Relaxed structures: I-4 Cu2ZnSnSe4(001) on P4/nmm BiOF(001)

2 cells of Cu2ZnSnSe4(001) on 5 of BiOF(001), with [110] along [120]; the film is strained by +3.8% and +3.8% in the plane and −5.3% along its normal. The learned potential PET-MAD placed the film on the substrate, for up to three pairs of terminations. DFT then relaxed up to 6 Å on each side of the interface, with the rest of the substrate held and the rest of the film rigid, and the same atoms of each slab alone.

The interface (30 Bi, 16 Cu, 30 F, 30 O, 32 Se, 8 Sn and 8 Zn atoms), relaxed in r2SCAN+rVV10:
154
Lattice="3.7289 7.4578 0 -7.4578 3.7289 0 0 0 51.84" pbc="T T F"
F -5.457 3.902 6.781
F -1.728 3.902 6.781
F -5.457 7.631 6.781
F -1.728 7.631 6.781
F 2.001 7.631 6.781
Bi -0.102 1.746 7.605
Bi -3.831 5.475 7.605
Bi -0.102 5.475 7.605
Bi -3.831 9.204 7.605
Bi -0.102 9.204 7.605
O -1.885 1.847 8.913
O -3.744 3.707 8.912
O -0.016 3.707 8.912
O -5.613 5.576 8.913
O -1.885 5.576 8.913
O 1.844 5.576 8.913
O -3.744 7.436 8.912
O -0.016 7.436 8.912
O 3.713 7.435 8.912
O -1.885 9.305 8.913
Bi -5.639 3.669 10.201
Bi -1.91 3.669 10.201
Bi 1.819 3.669 10.201
Bi -1.91 7.398 10.201
Bi 1.819 7.398 10.201
F -3.68 1.938 11.074
F 0.049 1.938 11.074
F -3.68 5.666 11.074
F 0.049 5.666 11.074
F -3.68 9.395 11.074
F -5.593 3.729 12.954
F -1.864 3.729 12.954
F 1.864 3.729 12.954
F -1.864 7.458 12.954
F 1.864 7.458 12.954
Bi -3.729 1.864 13.804
Bi 0 1.864 13.804
Bi -3.729 5.593 13.804
Bi 0 5.593 13.804
Bi -3.729 9.322 13.804
O 0 0 15.102
O -1.864 1.864 15.102
O -3.729 3.729 15.102
O 0 3.729 15.102
O -5.593 5.593 15.102
O -1.864 5.593 15.102
O 1.864 5.593 15.102
O -3.729 7.458 15.102
O 0 7.458 15.102
O -1.864 9.322 15.102
Bi -5.593 3.729 16.399
Bi -1.864 3.729 16.399
Bi 1.864 3.729 16.399
Bi -1.864 7.458 16.399
Bi 1.864 7.458 16.399
F -3.729 1.864 17.249
F 0 1.864 17.249
F -3.729 5.593 17.249
F 0 5.593 17.249
F -3.729 9.322 17.249
F -5.535 3.903 19.133
F -5.675 7.277 19.131
F -1.834 7.358 19.119
F 1.828 7.533 19.124
F -1.869 3.725 19.175
Bi -3.709 1.854 20.01
Bi 0.003 1.915 19.992
Bi -3.744 5.534 19.984
Bi -0.032 5.598 20.006
Bi -3.738 9.318 19.955
O 1.856 5.555 21.226
O -3.758 7.467 21.185
O -0.007 7.453 21.238
O -1.87 9.345 21.219
O -3.72 11.164 21.185
O -1.888 1.875 21.345
O -5.598 5.587 21.33
O -1.858 5.57 21.333
O -3.725 3.72 21.383
O -0.019 3.731 21.39
Bi -1.926 7.448 22.538
Bi 1.908 7.455 22.543
Bi -5.683 3.742 22.586
Bi -5.52 7.43 22.581
Bi -1.873 3.732 22.651
F -0.029 1.444 23.274
F -3.707 5.981 23.277
F -3.728 9.326 23.255
F -0.245 6.013 23.654
F 0.2 8.847 23.667
Zn -0.029 7.427 25.155
Cu -3.763 9.293 25.354
Se 0.043 2.856 25.723
Se -3.859 4.541 25.711
Se 1.935 6.702 26.24
Se -2.009 8.136 26.23
Cu -3.04 6.088 27.349
Cu -0.775 1.303 27.355
Sn -4.63 2.863 27.374
Sn 0.811 4.528 27.386
Se -2.722 1.766 28.772
Se -6.634 3.788 28.754
Se -1.1 5.625 28.777
Se -4.638 7.328 28.755
Cu -0.046 7.425 30.047
Zn -3.773 9.287 30.032
Zn -1.91 3.693 30.076
Cu -5.64 5.559 30.058
Se 0.025 2.836 31.342
Se -3.848 4.549 31.338
Se 1.746 6.413 31.338
Se -1.839 8.43 31.342
Sn -0.979 0.895 32.74
Cu -4.71 2.763 32.739
Cu 0.883 4.628 32.739
Sn -2.843 6.489 32.74
Se -2.92 1.903 34.142
Se -6.492 3.631 34.145
Se -0.899 5.496 34.145
Se -4.784 7.496 34.142
Cu -1.907 3.699 35.421
Zn -5.636 5.563 35.428
Zn -0.043 7.428 35.428
Cu -3.772 9.292 35.421
Se -0.119 2.684 36.705
Se -3.704 4.701 36.709
Se 1.889 6.565 36.709
Se -1.983 8.277 36.705
Cu -0.981 0.899 38.106
Sn -4.708 2.76 38.107
Sn 0.886 4.624 38.107
Cu -2.846 6.492 38.106
Se -2.763 1.767 39.512
Se -6.649 3.767 39.509
Se -1.055 5.632 39.509
Se -4.628 7.36 39.512
Zn -1.907 3.699 40.795
Cu -5.636 5.564 40.788
Cu -0.043 7.428 40.788
Zn -3.772 9.292 40.795
Se 1.698 6.315 42.048
Se -1.789 8.532 42.048
Se -0.018 2.735 42.083
Se -3.799 4.66 42.087
Sn -1.168 0.822 43.475
Sn -2.649 6.571 43.485
Cu -4.624 2.879 43.556
Cu 0.798 4.509 43.564
Zn -5.647 5.575 44.8
Se -6.649 3.543 44.878
Se -4.623 7.594 44.882
Se -3.004 1.753 44.986
Cu -1.891 3.705 44.962
Se -0.798 5.668 44.997

The strained slab of I-4 Cu2ZnSnSe4(001) alone (16 Cu, 32 Se, 8 Sn and 8 Zn atoms), relaxed in r2SCAN+rVV10:
64
Lattice="3.7289 7.4578 0 -7.4578 3.7289 0 0 0 33.6" pbc="T T F"
Cu -3.807 9.251 6.952
Zn -0.077 7.383 7.069
Se -0.068 2.686 7.382
Se -3.78 4.679 7.38
Se 1.9 6.574 7.85
Se -2.032 8.241 7.851
Sn -4.607 3.042 9.007
Sn 0.753 4.32 9.015
Cu -0.854 1.24 9.07
Cu -3.003 6.122 9.073
Se -2.8 1.764 10.423
Se -6.683 3.773 10.418
Se -1.058 5.596 10.428
Se -4.631 7.315 10.425
Zn -1.928 3.679 11.723
Cu -5.66 5.543 11.71
Cu -0.065 7.41 11.708
Zn -3.791 9.274 11.7
Se 0.008 2.824 12.996
Se -3.865 4.537 12.992
Se 1.729 6.401 12.992
Se -1.857 8.418 12.996
Sn -0.996 0.883 14.394
Cu -4.728 2.751 14.394
Cu 0.866 4.616 14.394
Sn -2.861 6.477 14.394
Se -2.937 1.891 15.796
Se -6.509 3.619 15.799
Se -0.916 5.484 15.799
Se -4.801 7.484 15.796
Cu -1.924 3.687 17.075
Zn -5.654 5.551 17.082
Zn -0.06 7.416 17.082
Cu -3.789 9.28 17.075
Se -0.136 2.672 18.36
Se -3.721 4.689 18.363
Se 1.872 6.553 18.363
Se -2 8.265 18.36
Cu -0.999 0.887 19.761
Sn -4.725 2.748 19.762
Sn 0.868 4.612 19.762
Cu -2.863 6.48 19.761
Se -2.78 1.755 21.166
Se -6.666 3.755 21.163
Se -1.072 5.62 21.163
Se -4.645 7.348 21.166
Zn -1.925 3.687 22.449
Cu -5.653 5.551 22.442
Cu -0.06 7.416 22.442
Zn -3.789 9.28 22.449
Se -0.035 2.723 23.737
Se -3.816 4.648 23.742
Se 1.68 6.303 23.702
Se -1.806 8.52 23.702
Sn -1.185 0.81 25.129
Sn -2.667 6.559 25.139
Cu -4.641 2.867 25.21
Cu 0.781 4.497 25.218
Se -6.666 3.531 26.533
Zn -5.664 5.563 26.454
Se -4.64 7.582 26.536
Se -3.021 1.741 26.64
Cu -1.908 3.693 26.616
Se -0.815 5.655 26.651

The interface (30 Bi, 16 Cu, 30 F, 30 O, 32 Se, 8 Sn and 8 Zn atoms), relaxed in r2SCAN+rVV10:
154
Lattice="3.7289 7.4578 0 -7.4578 3.7289 0 0 0 53.76" pbc="T T F"
F -5.457 3.902 7.263
F -1.728 3.902 7.263
F -5.457 7.631 7.263
F -1.728 7.631 7.263
F 2.001 7.631 7.263
Bi -0.102 1.746 8.087
Bi -3.831 5.475 8.087
Bi -0.102 5.475 8.087
Bi -3.831 9.204 8.087
Bi -0.102 9.204 8.087
O -1.885 1.847 9.395
O -3.744 3.707 9.394
O -0.016 3.707 9.394
O -5.613 5.576 9.395
O -1.885 5.576 9.395
O 1.844 5.576 9.395
O -3.744 7.436 9.394
O -0.016 7.436 9.394
O 3.713 7.435 9.394
O -1.885 9.305 9.395
Bi -5.639 3.669 10.683
Bi -1.91 3.669 10.683
Bi 1.819 3.669 10.683
Bi -1.91 7.398 10.683
Bi 1.819 7.398 10.683
F -3.68 1.938 11.556
F 0.049 1.938 11.556
F -3.68 5.666 11.556
F 0.049 5.666 11.556
F -3.68 9.395 11.556
F -5.593 3.729 13.436
F -1.864 3.729 13.436
F 1.864 3.729 13.436
F -1.864 7.458 13.436
F 1.864 7.458 13.436
Bi -3.729 1.864 14.286
Bi 0 1.864 14.286
Bi -3.729 5.593 14.286
Bi 0 5.593 14.286
Bi -3.729 9.322 14.286
O 0 0 15.583
O -1.864 1.864 15.583
O -3.729 3.729 15.583
O 0 3.729 15.583
O -5.593 5.593 15.583
O -1.864 5.593 15.583
O 1.864 5.593 15.583
O -3.729 7.458 15.583
O 0 7.458 15.583
O -1.864 9.322 15.583
Bi -5.593 3.729 16.881
Bi -1.864 3.729 16.881
Bi 1.864 3.729 16.881
Bi -1.864 7.458 16.881
Bi 1.864 7.458 16.881
F -3.729 1.864 17.731
F 0 1.864 17.731
F -3.729 5.593 17.731
F 0 5.593 17.731
F -3.729 9.322 17.731
F -5.616 3.635 19.619
F -1.733 3.616 19.621
F 1.78 3.772 19.625
F -1.933 7.508 19.598
F 1.926 7.516 19.639
Bi -0.073 1.846 20.474
Bi 0.05 5.539 20.476
Bi -3.718 5.659 20.459
Bi -0.043 9.338 20.467
Bi -3.71 9.354 20.505
O -3.709 3.738 21.715
O -5.572 5.6 21.722
O -1.869 5.588 21.699
O -0.004 7.437 21.728
O -0.012 0.015 21.834
O -1.876 1.875 21.818
O -0.001 3.71 21.819
O 1.847 5.604 21.83
O -3.754 7.474 21.758
O -1.872 9.322 21.763
Bi -5.589 7.376 23.043
Bi -5.547 3.798 23.062
Bi -1.907 3.855 23.064
Bi -1.782 7.451 23.1
Bi 1.778 7.512 23.055
F -3.716 5.501 23.745
F -0.352 5.649 23.802
F -0.105 9.007 23.833
F 0.478 1.839 23.932
F -3.72 9.474 24.115
Sn -3.931 9.582 26.22
Cu -6.817 4.646 26.273
Se -1.361 1.975 26.438
Se -4.721 3.726 26.447
Se -2.625 7.403 26.523
Se 1.027 5.647 26.601
Cu -0.073 3.538 27.685
Zn -3.888 5.631 27.736
Zn 1.539 7.695 27.918
Cu -1.957 9.425 27.888
Se -1.907 4.619 29.011
Se -5.639 6.716 29.133
Se -0.17 8.656 29.315
Se -3.953 10.298 29.266
Sn -1.056 6.554 30.546
Cu -2.821 3.012 30.561
Sn -6.591 4.784 30.569
Cu -4.766 8.439 30.589
Se -1.122 1.977 31.978
Se -4.648 3.797 31.975
Se 0.945 5.662 31.975
Se -2.986 7.57 31.978
Zn -0.09 3.82 33.261
Cu -3.819 5.685 33.254
Cu 1.775 7.55 33.254
Zn -1.954 9.414 33.261
Se -1.939 4.849 34.542
Se -5.704 6.507 34.538
Se -0.11 8.371 34.538
Se -3.804 10.442 34.542
Sn -2.89 2.881 35.94
Cu -6.614 4.746 35.94
Cu -1.021 6.61 35.94
Sn -4.754 8.475 35.94
Se -0.919 1.933 37.342
Se -4.851 3.841 37.345
Se 0.742 5.706 37.345
Se -2.784 7.526 37.342
Cu -0.09 3.821 38.621
Zn -3.819 5.685 38.628
Zn 1.775 7.549 38.628
Cu -1.954 9.414 38.621
Se -1.975 4.643 39.906
Se -5.668 6.713 39.909
Se -0.075 8.578 39.909
Se -3.839 10.236 39.906
Cu -2.885 2.881 41.307
Sn -6.619 4.746 41.307
Sn -1.025 6.61 41.307
Cu -4.75 8.475 41.307
Se -1.167 1.977 42.604
Se -4.601 3.811 42.609
Se 0.995 5.662 42.803
Se -3.026 7.621 42.826
Zn -0.051 3.658 44.019
Cu -3.934 5.671 44.009
Zn -1.961 9.586 44.032
Cu 1.83 7.771 44.254
Cu -0.245 6.264 44.824
Se -7.175 3.685 45.345
Se -1.987 4.703 45.283
Se -6.008 5.854 45.33
Se -0.213 8.542 45.471
Sn -1.776 2.308 46.503

The strained slab of I-4 Cu2ZnSnSe4(001) alone (16 Cu, 32 Se, 8 Sn and 8 Zn atoms), relaxed in r2SCAN+rVV10:
64
Lattice="3.7289 7.4578 0 -7.4578 3.7289 0 0 0 34.56" pbc="T T F"
Sn -4.111 9.484 6.962
Cu -6.713 4.393 7.535
Se -4.578 3.626 7.627
Se -1.131 1.948 7.687
Se -2.717 7.452 7.686
Se 0.897 5.657 7.862
Zn -3.941 5.622 8.801
Cu -0.074 3.708 8.904
Zn 1.595 7.694 9.03
Cu -2.079 9.463 8.97
Se -1.968 4.632 10.206
Se -5.639 6.707 10.307
Se -0.215 8.664 10.373
Se -3.947 10.279 10.388
Cu -2.86 2.946 11.686
Sn -6.617 4.759 11.691
Sn -1.047 6.588 11.659
Cu -4.764 8.451 11.73
Se -1.133 1.976 13.118
Se -4.66 3.797 13.115
Se 0.934 5.662 13.115
Se -2.998 7.57 13.118
Zn -0.101 3.82 14.401
Cu -3.83 5.685 14.394
Cu 1.764 7.549 14.394
Zn -1.965 9.414 14.401
Se -1.95 4.849 15.682
Se -5.715 6.507 15.679
Se -0.122 8.371 15.679
Se -3.815 10.442 15.682
Sn -2.901 2.881 17.081
Cu -6.626 4.745 17.08
Cu -1.032 6.61 17.08
Sn -4.765 8.474 17.081
Se -0.931 1.933 18.482
Se -4.862 3.841 18.485
Se 0.731 5.705 18.485
Se -2.795 7.526 18.482
Cu -0.101 3.821 19.761
Zn -3.83 5.685 19.768
Zn 1.763 7.549 19.768
Cu -1.965 9.414 19.761
Se -1.986 4.642 21.046
Se -5.679 6.713 21.05
Se -0.086 8.578 21.05
Se -3.85 10.236 21.046
Cu -2.897 2.881 22.447
Sn -6.63 4.745 22.448
Sn -1.036 6.61 22.448
Cu -4.761 8.474 22.447
Se -1.179 1.977 23.744
Se -4.613 3.811 23.749
Se 0.983 5.661 23.943
Se -3.037 7.621 23.966
Cu -3.945 5.671 25.149
Zn -0.062 3.657 25.159
Zn -1.973 9.586 25.173
Cu 1.819 7.77 25.394
Cu -0.256 6.264 25.965
Se -1.998 4.703 26.424
Se -7.186 3.684 26.485
Se -6.02 5.853 26.47
Se -0.225 8.542 26.611
Sn -1.787 2.308 27.643
